Relaxed surfaces of MoW4C5 (C2)

Miller indices refer to the conventional cell with roughly a = 6.4 Å, b = 5.0 Å, c = 6.5 Å, beta = 91.3°. A slab's termination, or an adsorbate's site, needn't be the most stable one. Unless it was free, the lattice is the bulk crystal's, which may come from another functional.

A (010) slab (15 C, 3 Mo and 12 W atoms), relaxed in RPBE with the first 15 atoms held:
30
Lattice="6.4151 0 0 -0.1418 6.5193 0 0 0 20.6716" pbc="T T F"
Mo 0 0 6.169
W 2.551 1.308 6.194
W 5.065 2.618 6.197
W 1.208 3.902 6.197
W 3.722 5.211 6.194
C 4.473 0.656 6.951
C 0.595 1.958 6.958
C 3.137 3.26 6.977
C 5.679 4.561 6.958
C 1.8 5.864 6.951
Mo 3.208 0 8.663
W 5.743 1.3 8.659
W 1.868 2.607 8.665
W 4.406 3.913 8.665
W 0.53 5.219 8.659
C 1.266 0.653 9.495
C 3.81 1.958 9.505
C -0.071 3.26 9.5
C 2.464 4.561 9.505
C 5.008 5.866 9.495
Mo 0 0 11.221
W 2.527 1.302 11.219
W 5.073 2.603 11.23
W 1.201 3.916 11.23
W 3.747 5.218 11.219
C 4.472 0.647 11.823
C 0.596 1.957 11.826
C 3.137 3.26 11.838
C 5.678 4.563 11.826
C 1.801 5.872 11.823

A (010) slab with N added as an adsorbate (15 C, 3 Mo, 1 N and 12 W atoms), relaxed in RPBE with the first 15 atoms held:
31
Lattice="6.4151 0 0 -0.1418 6.5193 0 0 0 20.6716" pbc="T T F"
C 4.472 0.648 6.342
C 0.596 1.957 6.34
C 3.137 3.26 6.329
C 5.678 4.562 6.34
C 1.801 5.872 6.342
Mo 0 0 6.947
W 2.527 1.302 6.949
W 5.072 2.603 6.938
W 1.201 3.917 6.938
W 3.747 5.217 6.949
C 1.265 0.655 8.665
C 3.805 1.959 8.659
C -0.071 3.26 8.663
C 2.468 4.561 8.659
C 5.008 5.864 8.665
Mo 3.208 0 9.505
W 5.746 1.299 9.512
W 1.855 2.595 9.492
W 4.419 3.925 9.492
W 0.528 5.22 9.512
C 3.137 3.26 11.132
C 4.479 0.682 11.226
C 0.614 1.941 11.21
C 5.659 4.579 11.21
C 1.794 5.838 11.226
Mo 0 0 11.978
W 2.555 1.272 11.971
W 5.098 2.626 11.974
W 1.176 3.894 11.974
W 3.719 5.247 11.971
N 3.137 3.26 12.715

A (010) slab with N added as an adsorbate (15 C, 3 Mo, 1 N and 12 W atoms), relaxed in RPBE with the first 15 atoms held:
31
Lattice="6.4151 0 0 -0.1418 6.5193 0 0 0 20.6716" pbc="T T F"
C 4.472 0.648 6.342
C 0.596 1.957 6.34
C 3.137 3.26 6.329
C 5.678 4.562 6.34
C 1.801 5.872 6.342
Mo 0 0 6.947
W 2.527 1.302 6.949
W 5.072 2.603 6.938
W 1.201 3.917 6.938
W 3.747 5.217 6.949
C 1.265 0.655 8.665
C 3.805 1.959 8.659
C -0.071 3.26 8.663
C 2.468 4.561 8.659
C 5.008 5.864 8.665
Mo 3.202 0.003 9.491
W 5.748 1.307 9.519
W 1.864 2.6 9.509
W 4.409 3.912 9.491
W 0.529 5.218 9.497
C 3.128 3.266 11.148
C 4.489 0.645 11.154
C 5.689 4.567 11.204
C 1.786 5.855 11.208
C 0.594 1.957 11.306
W 3.725 5.216 11.896
W 1.191 3.945 11.961
Mo -0.128 6.473 12.004
W 2.614 1.29 12.095
W 5.021 2.626 12.086
N 3.811 1.938 13.456
